Relaxed structures from a DFT study of an extra O atom in amorphous Ta36Si14N50

They can include metastable forms, forms that only their symmetry keeps from distorting, and reference structures, such as a clean host or a free molecule. Many lattices were held, and may come from another functional. Learned potentials proposed many of the starting structures, and made any amorphous part.

A cell of the glass after its guest was taken out (56 N, 16 Si and 40 Ta atoms), relaxed in r2SCAN:
112
Lattice="10.7636 0.2143 0.0063 0.2083 11.085 0.1058 0.0055 0.1071 11.3319" pbc="T T T"
N 2.963 5.883 0.068
N 0.183 1.338 0.243
N 4.65 3.743 0.158
Ta 1.282 4.853 0.214
N 0.557 8.486 0.159
Si 8.265 5.655 0.256
N 5.532 0.999 0.523
Ta 2.188 1.854 0.477
Ta 4.522 7.156 0.491
N 2.534 10.673 0.658
Ta 9.246 8.265 0.933
N 9.221 10.397 0.867
Ta 0.529 10.397 0.964
Si 8.246 2.225 1.548
N 1.272 3.377 1.621
Si 4.653 4.244 1.795
Si 10.015 5.956 1.778
Ta 6.229 8.985 1.821
N 5.35 5.802 1.888
N 3.09 7.956 1.876
N 3.407 1.629 2.141
Ta 1.061 7.585 2.175
Si 2.914 9.735 2.195
N 4.626 10.175 2.165
Ta 10.592 2.209 2.446
Ta 5.442 0.799 2.522
Ta 7.285 6.405 2.462
N 8.056 8.514 2.686
Ta 8.895 10.899 2.834
N 5.512 3.114 2.867
Si 7.185 3.633 2.932
N 3.376 4.695 2.948
Ta 1.211 4.676 3.248
Ta 3.957 6.696 3.248
Si 2.246 1.07 3.298
Ta 0.908 10.216 3.846
N 5.749 7.702 3.9
Ta 9.596 7.798 3.936
N 10.123 0.914 4.018
N 7.089 0.462 4.087
N 1.952 2.652 4.147
N 10.225 3.743 4.061
Ta 3.947 3.099 4.253
N 8.412 6.152 4.319
Si 8.691 4.45 4.527
Ta 7.107 9.353 4.477
N 4.406 1.126 4.555
N 9.342 9.721 4.569
Ta 8.592 1.913 4.872
Ta 1.53 7.271 5.068
N 1.546 5.163 5.24
N 3.607 6.969 5.274
Si 5.03 7.921 5.532
N 1.861 9.414 5.504
N 5.233 9.694 5.594
Ta 0.902 3.231 5.722
N 4.287 4.092 5.843
Ta 3.376 10.916 5.844
Ta 6.06 0.541 5.912
N 10.435 7.564 5.884
N 6.996 2.335 6.394
Ta 8.74 6.269 6.428
N 1.847 1.254 6.475
N 10.018 2.262 6.514
Ta 9.343 9.43 6.534
N 7.097 5.027 6.683
Ta 2.906 5.549 6.841
N 8.135 11.013 7.095
Ta 5.684 3.683 7.183
N 5.405 7.456 7.184
Ta 6.794 9.121 7.209
Si 0.344 0.917 7.263
N 4.382 0.935 7.304
N 10.106 5.052 7.311
Si 1.587 9.273 7.276
Ta 8.537 3.51 7.429
N 2.058 3.699 7.461
N 10.917 10.551 7.498
N 3.227 9.674 7.577
Ta 0.394 6.708 7.862
Si 7.982 1.063 8.325
Ta 2.896 1.981 8.316
Ta 6.525 6.199 8.297
Si 8.588 7.749 8.537
N 2.968 6.552 8.615
Si 5.44 10.918 8.571
Ta 4.342 8.529 8.716
N 0.838 1.485 8.819
N 4.397 3.338 8.754
Ta 0.611 4.121 8.819
N 1.098 8.503 8.76
N 7.004 3.905 9.033
N 6.467 0.857 9.231
N 9.657 3.337 9.501
N 9.109 0.537 9.621
Ta 10.388 9.762 9.66
Ta 4.023 5.15 9.77
N 0.538 5.908 9.824
Si 10.32 1.758 9.985
N 5.48 6.558 10.061
N 3.575 1.345 10.195
N 8.908 8.609 10.152
N 1.966 3.518 10.308
Si 8.19 3.827 10.307
Ta 1.882 7.496 10.345
Ta 5.505 2.536 10.354
Ta 7.007 7.887 10.601
N 3.599 8.719 10.567
Ta 4.398 10.69 11.134
Ta 7.367 0.262 11.227
N 7.594 2.492 11.225
N 6.313 9.8 11.156

A cell of the glass with one added O atom (56 N, 1 O, 16 Si and 40 Ta atoms), relaxed in r2SCAN:
113
Lattice="10.9999 0.1486 -0.1137 0.1466 11.0751 -0.1838 -0.1111 -0.1854 11.3589" pbc="T T T"
N 8.364 6.042 -0.085
N 5.016 2.136 0.097
Si 10.123 2.544 0.091
N 7.547 0.613 0.288
N 0.818 2.696 0.349
Si 2.112 3.869 0.326
N 4.571 5.156 0.287
N 9.591 9.702 0.279
N 1.638 5.51 0.482
Ta 0.554 8.899 0.607
Ta 5.818 9.129 0.642
Ta 8.681 7.864 0.788
N 2.773 0.545 0.961
Si 6.224 1.314 1.052
Ta 8.209 4.249 1.067
Ta 3.486 6.878 1.094
N 4.067 8.751 1.51
Ta 9.518 0.349 1.57
N 9.34 2.478 1.614
Ta 5.016 3.941 1.709
N 2.951 3.434 1.829
N 5.597 11.079 1.796
N 9.77 4.949 1.912
N 6.644 5.324 1.879
N 1.705 7.803 1.866
N 6.707 2.683 2.044
N 7.278 8.877 2.032
Ta 0.283 6.163 2.113
Ta 1.618 1.974 2.357
N 9.905 7.756 2.389
Ta 3.701 10.448 2.407
Si 0.551 10.466 2.915
N 8.07 0.434 2.967
Ta 6.959 7.012 2.99
Ta 10.283 3.46 3.205
Si 4.487 5.983 3.336
N 1.881 0.256 3.424
Ta 6.647 10.255 3.51
Si 7.327 1.974 3.562
Ta 2.232 7.238 3.836
Ta 2.618 4.22 3.877
N 2.953 9.123 4.131
N 1.078 2.733 4.16
N 6.001 8.427 4.213
N 4.699 10.818 4.212
N 8.83 2.46 4.423
Ta 10.01 8.013 4.408
Ta 9.31 0.073 4.542
N 3.809 2.425 4.481
N 0.134 9.714 4.452
Si 0.249 5.57 4.58
N 8.171 6.725 4.623
N 8.407 9.57 4.716
Ta 2.838 0.553 5.305
Ta 5.565 1.373 5.275
Si 6.061 4.133 5.415
Ta 4.472 8.895 5.508
Ta 4.102 5.997 5.747
Ta 7.387 8.154 5.895
Ta 1.509 9.123 5.865
Ta 0.831 3.519 6.068
N 2.7 7.492 6.117
Si 8.718 2.426 6.219
N 2.585 4.69 6.171
Ta 9.234 5.692 6.237
N 6.062 10.309 6.263
N 9.668 0.886 6.419
Ta 3.862 3.14 6.445
N 7.367 4.525 6.528
N 2.088 1.906 6.64
N 5.519 7.322 6.586
N 9.86 3.684 6.677
N 3.227 10.291 6.682
Ta 7.649 -0.015 7.18
Ta 1.33 6.174 7.197
Ta 9.876 8.475 7.386
N 8.074 7.035 7.505
N 0.627 9.821 7.576
Ta 6.55 2.685 7.71
N 10.46 6.567 7.735
Ta 4.748 0.357 7.831
Ta 6.331 5.844 7.779
Si 10.489 0.309 7.865
N 0.994 3.931 8.159
N 4.43 2.437 8.315
N 9.308 10.433 8.282
N 6.653 0.704 8.668
Ta 2.136 2.366 8.705
Ta 10.208 3.507 8.678
Ta 2.356 9.786 8.753
N 0.176 1.461 8.901
N 3.705 8.343 9.007
N 4.814 5.732 9.241
N 1.87 6.35 9.169
Si 5.133 9.337 9.164
Ta 8.966 6.393 9.335
N 2.852 0.54 9.585
Si 7.58 3.952 9.587
Si 3.479 6.816 9.764
Ta 4.86 3.746 9.921
O 10.567 5.071 9.851
Si 7.095 8.244 9.855
N 2.853 3.367 10.245
Ta 8.493 10.494 10.192
Si 0.75 5.983 10.442
N 1.361 9.359 10.379
N 8.933 3.287 10.538
N 4.944 10.254 10.643
N 10.005 0.712 10.949
N 10.578 7.251 10.946
Ta 1.023 0.348 11.028
Si 3.861 0.587 11.071
Ta 6.218 6.02 11.085
